Relaxed point defects in CuAlZn2S4 (I-42m)

Each is one defect in a periodic cell, named by the atoms that it adds and removes. Nearby atoms may have rearranged, and its site needn't be the most stable one. Unless it was free, the lattice is the bulk crystal's, which may come from another functional.

P in place of one S atom (Al6Cu6PS23Zn12, charge +1), loosely relaxed in HSE06:
48
Lattice="2.6711 -8.0133 -5.3151 2.6711 8.0133 -5.3151 8.0133 -2.6711 5.3151" pbc="T T T"
Zn 5.367 -2.646 -8.035
S 3.964 -3.969 -6.753
S 6.634 -1.306 -6.616
S 4.059 1.299 -6.605
Al 5.237 -5.446 -5.749
Cu 8.323 -2.362 -5.59
Al 5.357 0.006 -5.31
Al 10.756 0.009 -5.21
Al 5.339 5.412 -5.239
S 4.054 -1.369 -4.091
S 4.021 4.042 -4.052
S 11.968 -4.009 -4.021
S 9.414 -1.294 -3.961
S 6.688 1.294 -4.048
S 6.065 -4.611 -3.757
P 4.501 -6.187 -3.726
Zn 2.681 -0.031 -2.795
Zn 5.385 2.695 -2.756
Zn 5.43 -7.997 -2.578
Zn 8.007 -5.461 -2.598
Zn 2.688 -5.266 -2.569
Zn 5.225 -2.67 -2.586
Zn 10.683 -2.682 -2.606
Zn 8.005 0.011 -2.639
Zn 10.689 2.695 -2.617
S 4.04 1.31 -1.459
S 9.355 -9.252 -1.283
S 9.272 -4.005 -1.324
S 6.698 -1.405 -1.337
S 1.428 -1.31 -1.293
S 9.31 1.375 -1.28
S 6.701 3.965 -1.304
S 6.763 -6.738 -1.146
S 3.954 -3.928 -1.144
Cu 10.455 5.12 -0.27
Cu 5.325 -0.038 -0.06
Cu 5.376 -5.32 0.041
Cu 10.643 -5.349 -0.023
Al 7.986 -2.696 -0.027
Cu 10.688 -0.006 -0.028
Al 8.005 2.673 -0.001
S 9.304 -1.369 1.221
S 6.638 1.37 1.219
S 6.719 -3.964 1.321
S 4.018 -1.326 1.332
S 9.356 -6.659 1.36
Zn 7.977 0.008 2.535
Zn 5.368 -2.651 2.676

P in place of one S atom (Al6Cu6PS23Zn12, atomic moments summing to 0.7 μB), relaxed in HSE06:
48
Lattice="2.6711 -8.0133 -5.3151 2.6711 8.0133 -5.3151 8.0133 -2.6711 5.3151" pbc="T T T"
Zn 5.37 -2.653 -7.982
Zn 7.975 -0.018 -8.026
Zn 5.321 2.628 -8.028
S 4.05 -3.993 -6.634
S 6.663 -1.324 -6.586
S 4.02 1.308 -6.582
Al 5.341 -5.345 -5.367
Cu 2.673 -2.667 -5.309
Cu 8.027 -2.683 -5.3
Al 5.345 -0.007 -5.327
Al 10.661 0.038 -5.292
Cu 2.664 2.669 -5.296
P 4 -6.686 -4.072
S 6.644 -4.045 -4.041
S 11.968 -4.041 -4.021
S 4.041 -1.307 -4.025
S 9.383 -1.307 -4.018
S 6.667 1.298 -4.046
S 4.046 4.043 -4.037
Zn 7.99 -5.34 -2.653
Zn 5.341 -2.687 -2.663
Zn 2.704 0.03 -2.673
Zn 8.011 -0.004 -2.656
Zn 5.374 2.676 -2.693
Zn 10.678 -2.662 -2.631
Zn 10.68 2.688 -2.635
S 9.336 -9.27 -1.261
S 6.689 -6.726 -1.311
S 3.966 -4 -1.316
S 9.31 -3.982 -1.287
S 6.703 -1.369 -1.294
S 1.41 -1.345 -1.266
S 4.02 1.386 -1.328
S 9.321 1.368 -1.28
S 6.718 3.979 -1.29
Cu 5.355 -5.333 -0.009
Al 2.717 -2.69 0.009
Al 8.009 -2.67 -0.003
Cu 5.332 0.004 -0.005
Al 7.995 2.655 -0.001
Cu 10.666 5.328 -0.025
S 9.295 -6.668 1.3
S 6.71 -3.972 1.297
S 4.018 -1.387 1.297
S 9.306 -1.364 1.299
S 6.689 1.364 1.292
Zn 5.364 -2.671 2.678
Zn 8.032 0.042 2.654
